Relaxed surfaces of Hf6Ge11 (P1)

Miller indices refer to the conventional cell with roughly a = 5.3 Å, b = 8.4 Å, c = 7.6 Å, alpha = 96.4°, beta = 79.9°, gamma = 71.9°. A slab's termination, or an adsorbate's site, needn't be the most stable one. Unless it was free, the lattice is the bulk crystal's, which may come from another functional.

A (110) slab (33 Ge and 18 Hf atoms), relaxed in r2SCAN with the first 20 atoms held:
51
Lattice="7.602 0 0 -1.8639 8.2049 0 0 0 29.7321" pbc="T T F"
Ge 6.227 1.811 12.213
Ge 2.583 5.33 12.51
Hf 1.496 0.79 12.817
Hf 5.186 4.151 13.17
Ge 2.145 7.771 13.359
Ge 0.291 3.094 13.644
Ge 5.64 6.807 13.665
Ge 3.58 2.085 14.201
Hf 0.54 5.702 14.436
Hf 6.098 0.91 14.784
Ge 3.087 4.56 15.027
Ge -0.607 7.992 15.392
Ge 6.597 3.693 15.689
Ge 2.586 7.002 15.877
Hf 1.491 2.427 16.051
Hf 5.156 5.919 16.399
Ge 4.037 1.338 16.693
Ge 7.157 0.309 17.222
Ge 3.512 3.828 17.52
Hf 0.561 7.493 17.827
Ge 1.808 6.733 7.596
Hf 0.55 2.247 8.112
Ge 3.115 1.137 8.258
Ge -0.876 4.533 8.367
Hf 4.276 5.729 8.47
Ge 6.419 0.197 8.559
Ge 2.67 3.637 9.082
Hf -0.368 7.219 9.304
Hf 5.202 2.501 9.794
Ge 2.084 6.067 10.055
Ge 0.337 1.203 10.458
Ge 5.832 5.246 10.706
Ge 3.506 0.338 10.794
Hf 0.559 3.909 11.025
Hf 4.218 7.406 11.379
Ge 3.127 2.86 11.645
Hf 6.099 2.672 18.175
Ge 3.088 6.273 18.37
Ge -0.96 5.355 18.595
Ge 1.173 1.589 18.658
Ge 4.514 0.599 19.186
Hf 1.454 4.162 19.401
Hf 5.206 7.581 19.806
Ge 3.979 3.043 20.264
Ge 0.573 6.433 20.554
Ge -0.17 2.124 20.759
Ge 3.479 5.559 20.834
Hf 2.346 0.857 20.974
Hf 6.135 4.609 21.106
Ge 3.05 8.096 21.601
Ge -1 7.068 22.326

A (110) slab (33 Ge and 18 Hf atoms), relaxed in r2SCAN with the first 19 atoms held:
51
Lattice="7.602 0 0 -1.8639 8.2049 0 0 0 29.5" pbc="T T F"
Ge 3.108 2.84 11.98
Ge 6.227 1.811 12.51
Ge 2.583 5.33 12.807
Hf 1.496 0.79 13.114
Hf 5.186 4.151 13.467
Ge 2.145 7.771 13.656
Ge 0.291 3.094 13.941
Ge 5.64 6.807 13.962
Ge 3.58 2.085 14.498
Hf 0.54 5.702 14.733
Hf 6.098 0.91 15.081
Ge 3.087 4.56 15.324
Ge -0.607 7.992 15.69
Ge 6.597 3.693 15.986
Ge 2.586 7.002 16.174
Hf 1.491 2.427 16.348
Hf 5.156 5.919 16.696
Ge 4.037 1.338 16.99
Ge 7.157 0.309 17.52
Ge 5.631 3.38 7.277
Ge 1.86 6.775 7.969
Hf 0.381 2.233 8.293
Ge 3.044 1.111 8.525
Hf 4.326 5.542 8.621
Ge -0.53 4.75 8.684
Ge 6.468 0.076 8.91
Ge 2.597 3.594 9.382
Hf -0.367 7.217 9.722
Hf 5.199 2.468 10.055
Ge 2.122 6.034 10.375
Ge 0.321 1.241 10.727
Ge 5.72 5.18 10.95
Ge 3.514 0.349 11.097
Hf 0.538 3.914 11.33
Hf 4.244 7.392 11.691
Ge 3.505 3.819 17.867
Hf 0.563 7.504 18.139
Hf 6.099 2.655 18.465
Ge 3.084 6.249 18.733
Ge -0.887 5.333 18.848
Ge 1.167 1.641 18.928
Ge 4.538 0.562 19.479
Hf 1.463 4.21 19.824
Hf 5.208 7.547 20.071
Ge 4.011 2.996 20.419
Ge 0.17 6.492 20.977
Hf 2.409 0.917 21.14
Ge -0.156 2.012 21.133
Hf 6.126 4.43 21.303
Ge 3.574 5.498 21.257
Ge 3.004 8.025 21.899

A (02-1) slab (33 Ge and 18 Hf atoms), relaxed in r2SCAN with the first 20 atoms held:
51
Lattice="5.3121 0 0 -0.0149 15.6613 0 0 0 26.0118" pbc="T T F"
Ge 2.02 13.382 10.969
Ge 4.699 13.359 11
Ge 3.336 0.845 11.256
Hf 0.692 0.175 11.584
Hf 4.714 3.52 11.744
Ge 2.057 2.935 11.939
Ge 0.742 6.032 12.264
Ge 3.384 6.002 12.265
Hf 4.704 8.454 12.777
Hf 3.432 11.784 12.983
Ge 0.871 10.824 13.211
Ge 2.036 14.239 13.504
Ge 4.706 14.235 13.506
Ge 0.776 1.758 13.808
Hf 3.418 1.027 13.977
Hf 1.99 4.412 14.23
Ge 4.558 3.531 14.665
Ge 3.35 6.908 14.725
Ge 0.718 6.885 14.756
Ge 4.651 10.033 15.012
Ge 2.062 7.476 7.338
Ge 0.639 9.432 7.878
Hf 4.637 6.88 7.976
Hf 3.31 10.044 8.277
Ge 2.029 12.562 8.414
Ge 4.7 12.565 8.42
Hf 3.375 14.857 9.127
Ge 4.728 1.712 9.247
Hf 2.005 2.585 9.397
Ge 3.355 4.994 9.538
Ge 0.686 5.031 9.584
Ge 4.804 8.351 10.09
Hf 2.098 7.5 10.227
Hf 0.666 10.896 10.435
Ge 3.188 9.992 11
Hf 1.984 9.378 15.395
Hf 0.702 12.649 15.455
Ge 3.308 12.001 15.734
Ge 4.715 15.147 15.974
Ge 2.059 15.189 16.107
Hf 0.745 1.97 16.535
Hf 4.685 5.285 16.654
Ge 3.425 2.549 16.949
Ge 2.01 4.583 17.154
Ge 0.7 7.705 17.421
Ge 3.407 7.742 17.373
Hf 4.789 10.297 17.606
Ge 2.134 10.887 17.925
Hf 3.447 13.545 17.871
Ge 4.835 0.324 18.358
Ge 0.726 12.882 18.403

A (120) slab (33 Ge and 18 Hf atoms), relaxed in r2SCAN with the first 17 atoms held:
51
Lattice="7.602 0 0 -2.7936 10.9235 0 0 0 24.631" pbc="T T F"
Ge 4.711 8.935 11.263
Ge 6.227 1.53 11.444
Ge 3.108 2.687 11.446
Hf 0.561 3.949 11.375
Ge 2.157 6.314 11.442
Hf -0.39 7.6 11.441
Ge 1.216 9.933 11.433
Hf 1.496 0.345 11.513
Ge 5.668 5.24 11.633
Ge 3.58 0.862 13.337
Ge 0.291 2.013 13.304
Ge 2.583 4.521 13.322
Hf 4.226 6.893 13.285
Ge 1.656 8.094 13.318
Ge -1.537 9.196 13.342
Hf 3.304 10.473 13.316
Hf 5.186 3.17 13.368
Ge 5.659 5.33 7.512
Ge 6.603 1.591 7.556
Ge 3.11 2.691 7.637
Ge 1.203 9.976 7.62
Ge 2.213 6.283 7.653
Hf 1.497 0.447 7.789
Hf -0.282 7.493 7.814
Hf 0.512 3.949 7.863
Ge -1.857 9.161 9.093
Ge 2.669 4.492 9.449
Ge 1.768 8.147 9.415
Ge 3.557 0.863 9.459
Hf 5.201 3.243 9.453
Hf 4.315 6.75 9.537
Hf 3.31 10.55 9.494
Ge 0.369 1.958 9.634
Ge -0.595 5.604 9.609
Ge 5.754 5.331 14.907
Hf 1.496 0.285 15.214
Ge 4.381 8.809 15.153
Ge 3.04 2.679 15.341
Hf 0.529 4.006 15.273
Ge 2.133 6.308 15.298
Ge 1.233 9.96 15.296
Ge 6.568 1.619 15.398
Hf -0.381 7.641 15.394
Hf 5.147 3.383 16.8
Hf 4.341 6.778 16.853
Hf 3.33 10.423 16.91
Ge 3.612 0.866 17.122
Ge 2.624 4.537 17.091
Ge 1.741 8.133 17.127
Ge -0.856 5.499 17.225
Ge -1.805 9.261 17.196

A (212) slab (55 Ge and 30 Hf atoms), relaxed in r2SCAN with the first 17 atoms held:
85
Lattice="8.4778 0 0 -2.5214 15.7739 0 0 0 25.0485" pbc="T T F"
Ge -0.184 11.438 12.173
Hf 5.011 14.944 12.216
Ge 1.465 0.868 12.266
Hf 6.643 4.417 12.325
Hf 5.82 9.659 12.27
Ge 4.794 0.058 12.413
Ge 4.405 2.72 12.436
Ge 3.967 5.338 12.414
Ge 3.503 7.93 12.411
Ge 3.146 10.608 12.422
Ge 2.686 13.243 12.378
Hf 1.728 3.573 12.537
Ge 7.615 1.873 12.562
Ge 7.179 7.09 12.603
Hf 0.844 8.948 12.607
Hf 0.006 14.14 12.562
Ge 6.172 12.544 12.875
Ge 2.136 11.775 7.203
Ge 3.864 1.184 7.406
Ge 1.63 2.37 7.542
Ge 7.226 0.451 7.588
Ge 6.3 5.673 7.618
Ge 5.885 8.423 7.566
Ge 6.805 3.085 7.692
Ge 5.621 11.073 7.667
Ge 5.158 13.658 7.665
Ge 1.186 7.534 7.792
Hf -0.15 10.122 7.774
Hf -1.014 15.396 7.8
Hf 4.169 3.889 8.013
Hf 0.478 4.865 7.958
Hf 3.258 9.397 8.034
Hf 2.419 14.481 7.951
Ge 0.159 12.93 8.117
Ge 2.204 3.683 9.81
Hf -0.974 7.254 9.804
Hf -0.153 1.994 9.926
Ge 1.394 8.914 9.939
Ge 6.035 0.267 10.012
Ge 5.205 5.541 9.994
Ge 4.806 8.163 9.989
Hf -1.822 12.531 10
Ge 3.94 13.439 10.04
Ge 5.655 2.913 10.076
Ge 4.39 10.841 10.052
Hf 3.338 1.259 10.23
Hf 2.524 6.451 10.205
Ge -0.967 9.948 10.222
Hf 1.696 11.654 10.164
Ge -1.428 15.211 10.335
Ge 0.217 4.918 10.657
Ge -0.14 3.349 14.465
Hf 5.858 1.532 14.648
Hf 5.025 6.859 14.571
Ge -0.969 8.59 14.573
Ge 2.689 5.139 14.733
Hf 4.181 12.092 14.67
Ge 3.157 2.481 14.844
Ge 2.283 7.731 14.784
Ge 1.451 13.015 14.771
Ge 0.997 15.599 14.797
Hf 0.007 6.059 14.923
Ge 5.217 9.596 14.94
Ge 1.866 10.4 14.861
Hf -0.82 11.294 14.883
Ge 4.662 14.84 14.906
Hf 0.844 0.857 14.974
Ge 6.213 4.472 15.197
Hf 2.643 14.537 16.797
Hf 4.194 4.037 16.875
Hf 3.396 9.229 16.856
Hf 6.022 13.663 16.877
Hf 7.722 3.107 17.013
Ge 1.462 4.906 17.131
Hf 6.832 8.432 17.097
Ge 0.266 12.846 17.097
Ge -0.171 15.395 17.128
Ge 7.472 0.4 17.186
Ge 1.054 7.535 17.192
Ge 5.813 10.965 17.168
Ge 1.962 2.305 17.28
Ge 0.679 10.205 17.27
Ge 4.858 6.671 17.394
Ge 5.268 1.536 17.5
Ge 3.598 12.021 17.523

A (21-1) slab (55 Ge and 30 Hf atoms), relaxed in r2SCAN with the first 17 atoms held:
85
Lattice="10.6999 0 0 -0.7588 12.5039 0 0 0 25.0316" pbc="T T F"
Ge 9.765 11.65 12.171
Hf 4.328 0.727 12.435
Ge 3.396 3.39 12.433
Hf 7.753 4.962 12.493
Ge 6.322 7.718 12.479
Hf 0.293 9.105 12.475
Ge 7.153 0.287 12.614
Ge 8.807 2.32 12.633
Ge -0.188 4.402 12.615
Ge 1.441 6.498 12.619
Ge 4.774 10.661 12.605
Hf 4.225 5.992 12.714
Ge 3.057 8.577 12.658
Hf 0.918 1.792 12.773
Ge 8.833 7.451 12.777
Hf 7.587 10.119 12.815
Ge 1.461 11.547 12.86
Ge 8.563 0.822 7.505
Ge 4.438 9.162 7.531
Ge 1.457 4.913 7.637
Ge 8.617 5.932 7.805
Ge 6.897 9.087 7.842
Ge 2.837 12.203 7.807
Ge 0.308 0.67 7.903
Ge 5.206 1.839 7.854
Ge 6.852 3.942 7.87
Ge -0.49 8.106 7.934
Ge 1.145 10.127 7.923
Hf 2.407 2.415 7.964
Hf 5.831 6.585 8.019
Hf 9.681 3.335 8.187
Hf 2.321 7.503 8.173
Hf 9.082 10.727 8.174
Hf 5.696 11.664 8.214
Ge 3.844 6.145 9.855
Ge 0.427 2.171 10.106
Hf 5.026 3.632 10.109
Hf 8.296 7.774 10.07
Ge 7.304 10.385 10.128
Ge 9.524 5.221 10.206
Ge 0.44 7.349 10.247
Ge 2.108 9.379 10.249
Ge 3.771 11.45 10.207
Hf 0.986 11.999 10.153
Ge 6.176 1.053 10.254
Ge 7.806 3.131 10.274
Hf 9.001 0.512 10.375
Hf 4.947 8.864 10.396
Ge 2.906 1.933 10.483
Hf 1.625 4.658 10.458
Ge 6.236 6.067 10.572
Ge 5.788 4.553 14.389
Ge 9.232 8.891 14.703
Ge 2.292 0.732 14.803
Hf 7.031 2.055 14.833
Hf 10.272 6.196 14.818
Hf 3.005 10.449 14.865
Ge 0.81 3.626 14.972
Ge 2.409 5.754 14.981
Ge 4.047 7.783 14.993
Ge 5.759 9.83 15.008
Ge 7.427 11.936 15.02
Ge 4.839 0.478 15.099
Ge 9.809 1.517 15.064
Hf 6.872 7.229 15.105
Hf -0.495 11.425 15.091
Hf 3.609 3.101 15.185
Ge 8.133 4.598 15.226
Hf 9.762 3.457 17.036
Ge 1.036 10.103 16.964
Hf 5.474 11.669 17.005
Hf 6.04 4.458 17.082
Hf 2.21 7.627 17.075
Ge 5.323 1.797 17.24
Hf 9.498 8.518 17.222
Hf 2.9 0.19 17.268
Ge 0.07 0.799 17.441
Ge 1.747 2.865 17.389
Ge 3.33 5.038 17.38
Ge 4.986 7.045 17.379
Ge 6.677 9.078 17.387
Ge 8.264 11.178 17.407
Ge 8.251 6.05 17.483
Ge 0.067 5.985 17.648
Ge 3.353 10.112 17.806

A (01-1) slab (22 Ge and 12 Hf atoms), relaxed in r2SCAN with the first 14 atoms held:
34
Lattice="5.3121 0 0 1.3156 9.9255 0 0 0 26.358" pbc="T T F"
Ge 4.758 8.919 10.989
Ge 1.911 0.959 11.111
Hf 2.087 8.306 11.422
Ge 3.391 5.857 11.914
Ge 6.033 5.86 11.91
Hf 2.116 3.39 12.357
Ge 4.868 2.588 12.931
Hf 3.389 0.23 13.427
Ge 3.384 7.692 13.881
Ge 6.054 7.72 13.869
Hf 4.714 5.198 14.338
Ge 2.057 4.73 14.74
Ge 3.336 2.537 14.898
Hf 0.692 2.041 15.455
Ge 3.358 2.343 7.822
Hf 1.998 4.696 7.761
Ge 0.665 2.353 7.865
Ge 2.139 7.252 8.616
Ge 5.895 9.188 8.563
Hf 3.291 9.896 8.624
Hf 4.688 6.655 9.552
Ge 3.403 4.047 9.93
Ge 0.656 4.059 9.939
Hf 4.638 1.547 10.372
Ge 3.38 9.49 15.825
Ge 6.071 9.489 15.851
Hf 2.05 6.96 16.351
Ge 4.651 6.253 17.036
Hf 3.5 3.677 17.206
Ge 0.888 4.362 17.163
Ge 2.112 1.266 17.926
Ge 4.766 1.239 17.98
Hf 4.72 8.685 18.127
Ge 2.057 8.614 18.803

A (111) slab (33 Ge and 18 Hf atoms), relaxed in r2SCAN with the first 17 atoms held:
51
Lattice="8.4778 0 0 -0.0133 8.414 0 0 0 27.5779" pbc="T T F"
Ge 7.615 2.069 11.881
Ge 4.405 2.918 11.995
Hf 1.728 3.71 12.329
Hf 6.643 4.58 12.359
Ge 3.967 5.44 12.701
Ge 7.179 7.07 13.368
Ge 3.503 7.931 13.418
Hf 5.833 1.216 13.762
Hf 0.857 0.44 13.888
Ge 3.16 2.086 14.171
Ge 8.307 2.952 14.163
Ge 2.699 4.63 14.861
Ge 6.185 3.82 15.145
Hf 5.025 6.308 15.178
Hf 0.019 5.441 15.287
Ge 2.286 7.107 15.614
Ge 7.435 7.926 15.697
Ge 1.97 3.855 7.508
Ge 6.731 4.591 7.547
Hf 4.167 5.393 8.163
Ge 6.351 7.07 8.24
Hf 0.502 6.145 8.277
Ge 1.227 0.348 8.868
Ge 5.909 1.278 8.876
Hf 8.362 3 9.379
Hf 3.297 2.16 9.51
Ge 5.663 3.769 9.745
Ge 2.252 4.638 9.852
Ge 5.239 6.334 10.494
Hf 7.523 8.034 10.722
Ge 0.178 5.531 10.873
Hf 2.535 7.131 10.908
Ge 4.835 0.419 11.148
Ge 1.441 1.173 11.273
Ge 5.185 0.403 16.356
Ge 1.871 1.204 16.458
Hf 7.672 2.022 16.723
Hf 4.163 2.878 16.733
Ge 1.459 3.762 17.05
Ge 4.769 5.391 17.657
Ge 1.01 6.261 17.877
Hf 3.362 7.921 18.168
Hf 6.811 7.148 18.263
Ge 0.72 0.367 18.709
Ge 5.83 1.236 18.801
Ge 0.276 2.976 19.181
Hf 6.034 3.894 19.371
Hf 2.66 4.591 19.411
Ge 3.608 2.047 19.488
Ge 8.423 5.361 20.032
Ge 4.664 6.3 20.006

A (001) slab (22 Ge and 12 Hf atoms), relaxed in r2SCAN with the first 11 atoms held:
34
Lattice="5.3121 0 0 -2.666 7.987 0 0 0 28.3739" pbc="T T F"
Hf 4.656 0.67 12.521
Hf 2.116 3.335 12.529
Hf -0.598 6.016 12.515
Ge 2.057 6.001 13.132
Ge 1.911 0.78 13.497
Ge -0.444 3.223 13.509
Ge 3.336 4.648 14.865
Ge 0.776 7.359 14.874
Hf 3.389 2.01 15.59
Hf 0.692 4.729 15.607
Hf -1.894 7.269 15.619
Ge 2.049 3.208 7.462
Ge -0.61 6.133 7.469
Hf -0.607 3.506 8.228
Hf 2.049 5.827 8.245
Hf 2.066 0.68 8.295
Ge 0.696 1.99 10.342
Ge -1.951 7.347 10.344
Ge 0.747 7.346 10.336
Ge 3.405 2.004 10.364
Ge 0.72 4.658 10.398
Ge 3.393 4.661 10.394
Ge 2.067 0.685 17.729
Ge 4.747 0.701 17.703
Ge -0.603 3.334 17.729
Ge 2.031 3.316 17.699
Ge -0.598 5.999 17.779
Ge 2.055 6.001 17.764
Hf 0.733 2.009 19.917
Hf 3.382 4.661 19.917
Hf 0.733 7.341 19.915
Ge 3.389 2.008 20.546
Ge 0.727 4.67 20.545
Ge -1.924 7.334 20.544

A (010) slab (44 Ge and 24 Hf atoms), relaxed in r2SCAN with the first 34 atoms held:
68
Lattice="7.602 0 0 -1.8595 10.4602 0 0 0 30.7334" pbc="T T F"
Hf 5.168 2.862 11.793
Hf 4.238 8.092 11.793
Ge 6.227 0.354 11.918
Ge 5.298 5.584 11.918
Ge 3.108 1.157 12.752
Ge 2.65 3.759 12.752
Ge 2.178 6.387 12.752
Ge 1.721 8.989 12.752
Hf 0.561 2.084 13.611
Ge -0.639 4.581 13.558
Hf -0.369 7.314 13.611
Ge -1.568 9.811 13.558
Hf 5.186 0.109 14.434
Hf 4.256 5.339 14.434
Ge 5.668 2.795 14.719
Ge 4.738 8.025 14.719
Ge 2.583 1.08 15.374
Ge 2.157 3.678 15.359
Ge 1.653 6.31 15.374
Ge 1.227 8.908 15.359
Hf -0.39 4.572 16.283
Hf -1.319 9.802 16.283
Ge 5.64 0.398 17.12
Hf 4.226 2.754 17.055
Ge 4.711 5.628 17.12
Hf 3.296 7.984 17.055
Ge 1.656 3.565 17.942
Ge 0.726 8.795 17.942
Ge 2.145 0.968 17.956
Ge 1.216 6.198 17.956
Ge 6.065 4.313 18.752
Ge 5.136 9.544 18.752
Hf 7.234 1.838 18.973
Hf 6.304 7.068 18.973
Ge 3.913 1.203 7.626
Ge 3.504 4.031 7.632
Hf 1.619 2.33 8.457
Hf 0.509 7.353 8.684
Ge 6.46 3.113 8.975
Ge 5.651 8.436 9.053
Hf 6.047 0.354 9.278
Hf 5.21 5.539 9.279
Ge 2.128 9.075 9.946
Ge 2.651 6.407 9.999
Ge 3.518 1.207 10.119
Ge 3.106 3.849 10.134
Ge 0.289 2.003 10.858
Ge -0.635 7.244 10.967
Hf 0.544 4.726 11.084
Hf -0.392 9.966 11.096
Hf 3.355 5.198 19.613
Hf 2.402 10.429 19.596
Ge 3.538 7.89 19.739
Ge 4.555 2.654 19.831
Ge 1.723 0.889 20.568
Ge 1.273 3.526 20.561
Ge 0.783 6.126 20.72
Ge 0.3 8.746 20.695
Hf 6.229 4.415 21.437
Hf 5.337 9.693 21.432
Ge 5.176 6.939 21.694
Ge 6.261 1.74 21.976
Hf 2.516 7.782 22.107
Hf 3.31 2.523 22.179
Ge 2.693 10.454 22.489
Ge 3.546 5.257 22.594
Ge 0.723 3.514 23.037
Ge 1.322 0.725 23.068

A (11-1) slab (33 Ge and 18 Hf atoms), relaxed in r2SCAN with the first 17 atoms held:
51
Lattice="8.414 0 0 3.3546 9.4282 0 0 0 26.2828" pbc="T T F"
Hf 9.668 8.022 11.439
Ge 5.447 1.287 11.508
Ge 3.755 6.984 11.76
Ge 4.636 4.606 11.958
Ge 7.939 0.791 12.201
Hf 7.124 3.49 12.193
Ge 8.756 5.759 12.706
Ge 2.094 0.221 12.806
Hf 6.267 6.896 12.835
Ge 9.612 3.5 13.328
Hf 3.721 2.461 13.454
Ge 7.993 9.176 13.486
Hf 2.905 5.893 14.111
Ge 10.471 8.628 14.144
Ge 5.508 4.478 14.291
Hf 8.866 1.335 14.844
Ge 4.609 8.063 14.783
Ge 7.239 4.301 7.497
Ge 2.27 0.894 7.617
Hf 8.128 1.64 7.762
Ge 6.296 7.844 8.033
Ge 9.632 3.896 8.307
Hf 8.691 6.545 8.588
Ge 3.785 3.335 8.733
Ge 10.413 8.789 8.671
Hf 4.608 0.513 8.991
Ge 2.958 6.591 9.214
Ge 6.301 2.868 9.458
Hf 5.436 5.6 9.546
Hf 4.61 9.06 10.1
Ge 8.823 2.374 10.254
Ge 7.117 7.674 10.416
Ge 2.931 1.817 10.808
Hf 2.137 4.522 10.95
Hf 7.974 4.828 15.41
Ge 7.109 7.515 15.504
Ge 2.106 3.902 15.686
Ge 2.997 1.497 15.855
Ge 9.593 7.036 16.092
Hf 5.493 0.336 16.22
Ge 7.044 2.537 16.546
Hf 4.581 3.766 16.773
Ge 3.795 6.501 16.808
Hf 5.401 8.826 17.286
Ge 6.265 6.114 17.6
Ge 8.027 0.64 17.82
Hf 1.331 2.777 17.881
Ge 8.855 5.47 18.142
Ge 3.767 1.398 18.213
Hf 10.474 7.632 18.505
Ge 2.92 5.086 18.827

A (10-1) slab (33 Ge and 18 Hf atoms), relaxed in r2SCAN with the first 23 atoms held:
51
Lattice="8.4202 0 0 -0.8385 9.972 0 0 0 25.9132" pbc="T T F"
Ge 0.838 2.416 10.791
Ge 4.229 6.27 10.808
Hf 1.769 5.101 10.97
Hf 5.088 9.056 11.221
Ge 6.762 1.891 11.391
Ge 2.541 8.079 11.397
Ge 4.229 1.269 11.991
Hf 4.997 3.999 12.196
Hf 0 8.006 12.383
Ge 6.066 6.596 12.462
Ge 1.675 0.729 12.683
Ge 7.59 0.149 13.251
Ge 2.529 3.925 13.364
Hf 0.01 2.867 13.461
Ge 0.708 5.62 13.549
Hf 3.368 6.832 13.678
Ge 4.236 9.529 13.859
Ge 5.91 2.873 14.53
Ge 1.682 8.991 14.512
Hf 3.451 1.704 14.692
Hf 6.77 5.659 14.943
Ge 4.223 4.682 15.118
Ge 7.605 8.466 15.113
Ge 4.987 5.122 7.542
Ge 1.532 1.816 7.578
Hf 4.14 2.322 7.716
Ge 2.57 4.589 8.26
Ge 4.229 9.912 8.507
Hf 3.442 7.344 8.617
Hf 7.573 1.334 8.804
Ge 0.001 4.064 8.894
Ge 0.855 7.342 9.38
Ge 5.919 3.556 9.466
Hf 6.746 6.215 9.774
Hf 2.525 0.288 9.897
Ge 7.522 8.977 9.87
Ge 3.372 2.981 10.188
Ge 5.09 7.831 15.66
Hf 6.748 0.593 15.985
Ge 0.916 1.871 15.96
Hf 1.662 4.669 16.054
Ge 2.532 7.303 16.443
Ge 7.598 3.462 16.656
Ge 0.014 6.797 17.029
Hf 0.901 9.531 17.079
Hf 4.99 3.491 17.28
Ge 4.237 0.916 17.404
Ge 5.897 6.211 17.604
Hf 4.332 8.498 18.147
Ge 6.95 9.004 18.28
Ge 3.476 5.736 18.362
